Relaxed structures from a DFT study of Ca on Cd's site at the coherent twin boundary on (111) in CdTe (F-43m)

They can include metastable forms and reference structures, such as a clean host or a free molecule. Learned potentials proposed many of the starting structures, and made any amorphous part.

A guest at one site (CaCd119Te120), relaxed in r2SCAN:
240
Lattice="13.9106 -8.0313 0 0 16.0625 0 0 0 37.8799" pbc="T T T"
Te 6.957 -4.015 2.824
Te 11.593 -4.015 2.826
Te 0 0.001 2.826
Te 4.637 0.001 2.826
Te 9.274 0.001 2.815
Te 2.318 4.016 2.826
Te 6.955 4.016 2.824
Te 11.593 4.017 2.826
Te 0.001 8.033 2.823
Te 4.637 8.032 2.815
Te 9.275 8.032 2.825
Te 2.319 12.048 2.826
Cd 9.274 -5.354 3.769
Cd 2.318 -1.337 3.772
Cd 6.958 -1.337 3.763
Cd 11.59 -1.336 3.763
Cd 0.001 2.677 3.772
Cd 4.637 2.678 3.769
Cd 9.274 2.675 3.763
Cd 2.321 6.695 3.763
Cd 6.953 6.695 3.763
Cd 11.593 6.694 3.772
Cd 0.001 10.709 3.769
Cd 4.638 10.706 3.763
Te 9.274 -5.354 6.608
Te 2.319 -1.338 6.61
Te 6.963 -1.336 6.6
Te 11.586 -1.332 6.6
Te 0 2.678 6.61
Te 4.637 2.677 6.608
Te 9.271 2.669 6.6
Te 2.324 6.699 6.6
Te 6.947 6.695 6.6
Te 11.592 6.693 6.61
Te 0 10.709 6.608
Te 4.639 10.701 6.6
Cd 4.646 -2.682 7.53
Cd 9.264 5.349 7.531
Cd 0 5.366 7.531
Cd 11.591 -6.692 7.561
Cd 9.276 -2.678 7.559
Cd 2.32 1.34 7.561
Cd 6.953 1.337 7.559
Cd 11.592 1.342 7.559
Cd 4.635 5.353 7.559
Cd 2.318 9.373 7.559
Cd 6.958 9.369 7.559
Cd 0 13.384 7.561
Te 11.595 -6.695 10.404
Te 4.667 -2.695 10.371
Te 9.281 -2.681 10.403
Te 2.314 1.336 10.404
Te 6.947 1.333 10.404
Te 11.591 1.347 10.404
Te 9.243 5.337 10.371
Te -0.001 5.389 10.371
Te 4.628 5.35 10.404
Te 2.319 9.379 10.404
Te 6.962 9.364 10.404
Te -0.001 13.389 10.404
Cd 2.354 -1.36 11.306
Cd 6.962 -1.343 11.349
Cd 11.591 -1.33 11.349
Cd 0 2.718 11.306
Cd 9.266 2.672 11.349
Cd 2.318 6.701 11.349
Cd 6.947 6.688 11.349
Cd 11.556 6.672 11.306
Cd 4.644 10.703 11.349
Cd 9.277 -5.357 11.356
Cd 4.632 2.674 11.356
Cd -0.001 10.713 11.356
Te 2.457 -1.418 14.133
Te 0 2.84 14.133
Te 11.452 6.61 14.133
Te 9.281 -5.359 14.197
Te 6.988 -1.354 14.188
Te 11.588 -1.302 14.188
Te 4.629 2.672 14.197
Te 9.243 2.656 14.188
Te 2.322 6.729 14.188
Te 6.922 6.678 14.188
Te 0 10.717 14.197
Te 4.666 10.688 14.188
Cd 6.966 -4.022 15.148
Cd 11.571 -3.965 15.141
Cd 4.691 -0.008 15.141
Cd 6.944 4.01 15.148
Cd 11.558 3.97 15.141
Cd 2.34 4.067 15.141
Cd 0 8.043 15.147
Cd 9.219 8.024 15.141
Cd 2.351 12.004 15.142
Ca 13.908 -8.03 15.154
Cd 9.273 0 15.158
Cd 4.636 8.032 15.157
Te 6.953 -4.016 17.987
Te 11.589 -4.018 17.985
Te 4.636 0.003 17.985
Te 9.273 -0.001 17.994
Te 2.32 4.013 17.985
Te 6.956 4.016 17.987
Te 11.594 4.014 17.985
Te -0.001 8.03 17.987
Te 4.636 8.03 17.994
Te 9.273 8.034 17.984
Te 2.315 12.045 17.985
Te 13.909 8.03 18.173
Cd 4.633 -2.676 18.93
Cd 9.273 -2.679 18.936
Cd 6.953 1.339 18.936
Cd 11.592 1.339 18.936
Cd -0.001 5.351 18.93
Cd 4.636 5.351 18.936
Cd 9.276 5.356 18.93
Cd 2.316 9.37 18.935
Cd 6.956 9.37 18.935
Cd 11.563 -6.677 18.991
Cd 2.345 1.354 18.99
Cd -0.001 13.352 18.992
Te 11.573 -6.683 21.821
Te 4.635 -2.677 21.771
Te 9.269 -2.676 21.776
Te 2.336 1.348 21.82
Te 6.958 1.341 21.776
Te 11.592 1.333 21.776
Te 0 5.351 21.771
Te 4.641 5.355 21.776
Te 9.275 5.355 21.771
Te 2.317 9.364 21.776
Te 6.951 9.372 21.776
Te -0.001 13.363 21.821
Cd 9.252 -5.343 22.745
Cd 2.321 -1.341 22.73
Cd 6.951 -1.336 22.72
Cd 11.591 -1.344 22.72
Cd -0.001 2.68 22.73
Cd 4.657 2.688 22.744
Cd 9.278 2.678 22.72
Cd 2.319 6.687 22.72
Cd 6.959 6.695 22.72
Cd 11.589 6.691 22.73
Cd -0.001 10.683 22.745
Cd 4.632 10.709 22.72
Te 9.266 -5.351 25.579
Te 2.32 -1.34 25.569
Te 6.954 -1.338 25.559
Te 11.591 -1.341 25.559
Te 0 2.678 25.569
Te 4.644 2.681 25.578
Te 9.275 2.677 25.559
Te 2.319 6.69 25.559
Te 6.956 6.693 25.559
Te 11.59 6.691 25.569
Te 0 10.699 25.579
Te 4.635 10.708 25.559
Cd 6.946 -4.011 26.518
Cd 11.591 -4.015 26.515
Cd 0 -0.001 26.513
Cd 4.638 -0.001 26.515
Cd 9.274 -0.001 26.509
Cd 2.319 4.016 26.515
Cd 6.964 4.02 26.518
Cd 11.591 4.013 26.515
Cd 0 8.02 26.518
Cd 4.637 8.03 26.509
Cd 9.272 8.031 26.515
Cd 2.319 12.045 26.515
Te 6.953 -4.015 29.36
Te 11.592 -4.016 29.358
Te 0 0 29.357
Te 4.637 -0.001 29.358
Te 9.274 -0.001 29.353
Te 2.319 4.015 29.358
Te 6.958 4.017 29.36
Te 11.592 4.015 29.358
Te 0 8.027 29.36
Te 4.637 8.031 29.353
Te 9.274 8.031 29.358
Te 2.319 12.046 29.358
Cd 9.273 -5.354 30.3
Cd 2.318 -1.339 30.302
Cd 6.956 -1.337 30.303
Cd 11.59 -1.34 30.303
Cd 0 2.677 30.302
Cd 4.638 2.677 30.3
Cd 9.275 2.675 30.303
Cd 2.321 6.692 30.303
Cd 6.955 6.694 30.303
Cd 11.593 6.692 30.302
Cd 0 10.707 30.3
Cd 4.636 10.706 30.303
Te 9.275 -5.354 33.138
Te 2.319 -1.338 33.14
Te 6.956 -1.338 33.14
Te 11.592 -1.338 33.14
Te 0 2.677 33.14
Te 4.637 2.677 33.138
Te 9.274 2.677 33.14
Te 2.319 6.693 33.14
Te 6.955 6.693 33.14
Te 11.592 6.693 33.14
Te 0 10.709 33.138
Te 4.637 10.708 33.14
Cd 11.593 -6.692 34.084
Cd 4.637 -2.677 34.083
Cd 9.274 -2.678 34.083
Cd 2.319 1.339 34.084
Cd 6.955 1.339 34.083
Cd 11.594 1.34 34.083
Cd 0 5.355 34.083
Cd 4.637 5.353 34.083
Cd 9.274 5.354 34.083
Cd 2.318 9.371 34.083
Cd 6.957 9.37 34.083
Cd 0 13.386 34.084
Te 11.593 -6.692 36.922
Te 4.637 -2.677 36.922
Te 9.275 -2.678 36.921
Te 2.318 1.339 36.922
Te 6.954 1.339 36.921
Te 11.593 1.34 36.921
Te 0 5.355 36.922
Te 4.636 5.353 36.921
Te 9.274 5.354 36.922
Te 2.318 9.372 36.921
Te 6.957 9.37 36.921
Te 0 13.386 36.922
Cd 6.956 -4.016 37.865
Cd 11.593 -4.016 37.867
Cd 0 0 37.867
Cd 4.636 0 37.867
Cd 9.274 0 37.858
Cd 2.318 4.015 37.867
Cd 6.955 4.016 37.865
Cd 11.592 4.017 37.867
Cd 0 8.032 37.865
Cd 4.637 8.031 37.858
Cd 9.275 8.031 37.867
Cd 2.319 12.048 37.867

A guest at one site (CaCd119Te120), relaxed in r2SCAN:
240
Lattice="13.9106 -8.0313 0 0 16.0625 0 0 0 37.8799" pbc="T T T"
Ca 0 0 0
Cd 9.274 0 0.003
Cd 4.637 8.031 0.003
Te 6.957 -4.016 2.833
Te 11.595 -4.014 2.831
Te 4.637 -0.003 2.831
Te 9.274 0 2.84
Te 2.316 4.017 2.831
Te 6.955 4.015 2.833
Te 11.59 4.017 2.831
Te 0 8.032 2.833
Te 4.637 8.031 2.84
Te 9.274 8.028 2.831
Te 2.321 12.048 2.831
Te 0 0 3.019
Cd 9.276 -5.356 3.778
Cd 2.347 -1.355 3.836
Cd 6.954 -1.339 3.782
Cd 11.594 -1.339 3.782
Cd 0 2.71 3.836
Cd 4.635 2.676 3.778
Cd 9.274 2.679 3.782
Cd 2.318 6.692 3.782
Cd 6.957 6.692 3.782
Cd 11.564 6.677 3.836
Cd 0 10.711 3.778
Cd 4.637 10.71 3.782
Te 9.275 -5.355 6.618
Te 6.959 -1.342 6.622
Te 11.594 -1.334 6.622
Te 4.636 2.677 6.618
Te 9.269 2.676 6.622
Te 2.317 6.697 6.622
Te 6.952 6.69 6.622
Te 0 10.71 6.618
Te 4.641 10.707 6.622
Te 2.337 -1.349 6.665
Te 0 2.698 6.665
Te 11.574 6.682 6.665
Cd 11.589 -6.691 7.579
Cd 4.657 -2.688 7.596
Cd 9.279 -2.678 7.571
Cd 2.321 1.34 7.579
Cd 6.953 1.335 7.571
Cd 11.59 1.343 7.571
Cd 9.254 5.343 7.597
Cd 0 5.377 7.597
Cd 4.633 5.354 7.571
Cd 2.32 9.374 7.571
Cd 6.958 9.366 7.571
Cd 0 13.382 7.579
Te 11.591 -6.692 10.424
Te 4.643 -2.681 10.435
Te 9.276 -2.678 10.415
Te 2.32 1.339 10.424
Te 6.954 1.337 10.415
Te 11.592 1.34 10.416
Te 0 5.361 10.435
Te 4.635 5.353 10.416
Te 9.268 5.35 10.435
Te 2.319 9.372 10.415
Te 6.957 9.368 10.416
Te 0 13.384 10.424
Cd 9.272 -5.354 11.365
Cd 2.319 -1.339 11.365
Cd 6.962 -1.338 11.368
Cd 11.588 -1.334 11.368
Cd 0 2.678 11.365
Cd 4.638 2.678 11.365
Cd 9.272 2.67 11.368
Cd 2.323 6.698 11.368
Cd 6.949 6.694 11.368
Cd 11.591 6.692 11.365
Cd 0 10.707 11.365
Cd 4.639 10.702 11.368
Te 9.273 -5.354 14.203
Te 2.319 -1.338 14.203
Te 6.957 -1.337 14.205
Te 11.591 -1.337 14.205
Te 0 2.677 14.203
Te 4.638 2.678 14.203
Te 9.274 2.675 14.205
Te 2.32 6.694 14.205
Te 6.954 6.694 14.205
Te 11.592 6.693 14.203
Te 0 10.707 14.203
Te 4.637 10.706 14.205
Cd 6.955 -4.015 15.146
Cd 11.592 -4.016 15.146
Cd 0 0 15.147
Cd 4.637 0 15.146
Cd 2.319 4.016 15.146
Cd 6.956 4.016 15.146
Cd 11.592 4.016 15.146
Cd 0 8.03 15.146
Cd 9.274 8.032 15.146
Cd 2.318 12.047 15.146
Cd 9.274 0 15.153
Cd 4.637 8.031 15.153
Te 6.955 -4.015 17.985
Te 11.592 -4.016 17.984
Te 0 0 17.986
Te 4.637 0 17.984
Te 9.274 0 17.989
Te 2.319 4.015 17.984
Te 6.956 4.016 17.985
Te 11.592 4.016 17.984
Te 0 8.03 17.985
Te 4.637 8.031 17.989
Te 9.274 8.031 17.984
Te 2.319 12.047 17.984
Cd 11.592 -6.693 18.929
Cd 4.637 -2.677 18.929
Cd 9.274 -2.679 18.929
Cd 2.319 1.339 18.929
Cd 6.954 1.339 18.929
Cd 11.594 1.339 18.929
Cd 0 5.353 18.929
Cd 4.637 5.353 18.929
Cd 9.274 5.354 18.929
Cd 2.317 9.37 18.929
Cd 6.957 9.371 18.929
Cd 0 13.385 18.929
Te 11.592 -6.693 21.767
Te 4.637 -2.677 21.768
Te 9.273 -2.678 21.767
Te 2.319 1.339 21.767
Te 6.955 1.339 21.767
Te 11.594 1.339 21.767
Te 0 5.354 21.768
Te 4.638 5.353 21.767
Te 9.274 5.354 21.768
Te 2.317 9.37 21.767
Te 6.956 9.371 21.767
Te 0 13.385 21.767
Cd 9.274 -5.354 22.713
Cd 2.318 -1.338 22.71
Cd 6.956 -1.338 22.709
Cd 11.591 -1.339 22.709
Cd 0 2.676 22.71
Cd 4.637 2.677 22.713
Cd 9.275 2.676 22.709
Cd 2.32 6.692 22.709
Cd 6.955 6.694 22.709
Cd 11.593 6.693 22.71
Cd 0 10.709 22.713
Cd 4.636 10.707 22.709
Te 2.318 -1.338 25.548
Te 6.957 -1.336 25.547
Te 11.589 -1.339 25.547
Te 0 2.676 25.548
Te 9.276 2.675 25.547
Te 2.322 6.692 25.547
Te 6.955 6.696 25.547
Te 11.593 6.693 25.548
Te 4.635 10.706 25.547
Te 9.273 -5.354 25.551
Te 4.638 2.678 25.551
Te 0 10.707 25.551
Cd 6.951 -4.013 26.49
Cd 11.593 -4.015 26.496
Cd 0 0 26.5
Cd 4.637 -0.001 26.496
Cd 9.274 0 26.503
Cd 2.318 4.016 26.496
Cd 6.96 4.018 26.49
Cd 11.592 4.016 26.496
Cd 0 8.026 26.491
Cd 4.637 8.031 26.503
Cd 9.274 8.03 26.496
Cd 2.319 12.047 26.496
Te 6.942 -4.008 29.333
Te 11.592 -4.017 29.339
Te 0 0 29.344
Te 4.636 0.001 29.339
Te 9.274 0 29.347
Te 2.319 4.014 29.339
Te 6.969 4.024 29.333
Te 11.594 4.017 29.339
Te 0 8.016 29.333
Te 4.637 8.031 29.347
Te 9.275 8.032 29.339
Te 2.317 12.048 29.339
Cd 9.261 -5.347 30.261
Cd 2.319 -1.339 30.29
Cd 6.953 -1.335 30.291
Cd 11.591 -1.343 30.291
Cd 0 2.678 30.289
Cd 4.65 2.685 30.261
Cd 9.279 2.678 30.291
Cd 2.32 6.688 30.291
Cd 6.959 6.697 30.291
Cd 11.592 6.693 30.29
Cd 0 10.694 30.261
Cd 4.632 10.709 30.291
Te 9.244 -5.337 33.096
Te 2.315 -1.337 33.128
Te 6.948 -1.334 33.13
Te 11.592 -1.348 33.13
Te 0 2.673 33.128
Te 4.667 2.694 33.095
Te 9.282 2.681 33.13
Te 2.319 6.684 33.13
Te 6.963 6.697 33.13
Te 11.595 6.695 33.128
Te 0 10.674 33.096
Te 4.629 10.712 33.13
Cd 11.557 -6.672 34.029
Cd 2.354 1.359 34.029
Cd 0 13.345 34.029
Cd 4.632 -2.674 34.082
Cd 9.267 -2.673 34.074
Cd 6.963 1.342 34.074
Cd 11.592 1.33 34.074
Cd 0 5.348 34.082
Cd 4.644 5.359 34.074
Cd 9.279 5.357 34.082
Cd 2.319 9.362 34.074
Cd 6.948 9.374 34.074
Te 11.452 -6.612 36.857
Te 4.629 -2.673 36.924
Te 9.244 -2.656 36.914
Te 11.589 1.302 36.914
Te 2.459 1.419 36.857
Te 6.988 1.354 36.914
Te 0 5.345 36.924
Te 4.667 5.375 36.914
Te 9.282 5.359 36.924
Te 2.322 9.334 36.914
Te 6.923 9.385 36.914
Te 0 13.224 36.857
Cd 6.945 -4.01 37.874
Cd 11.559 -3.972 37.867
Cd 4.691 0.007 37.867
Cd 6.966 4.022 37.874
Cd 11.571 3.965 37.867
Cd 2.352 4.058 37.868
Cd 0 8.019 37.874
Cd 9.22 8.038 37.867
Cd 2.339 11.997 37.867
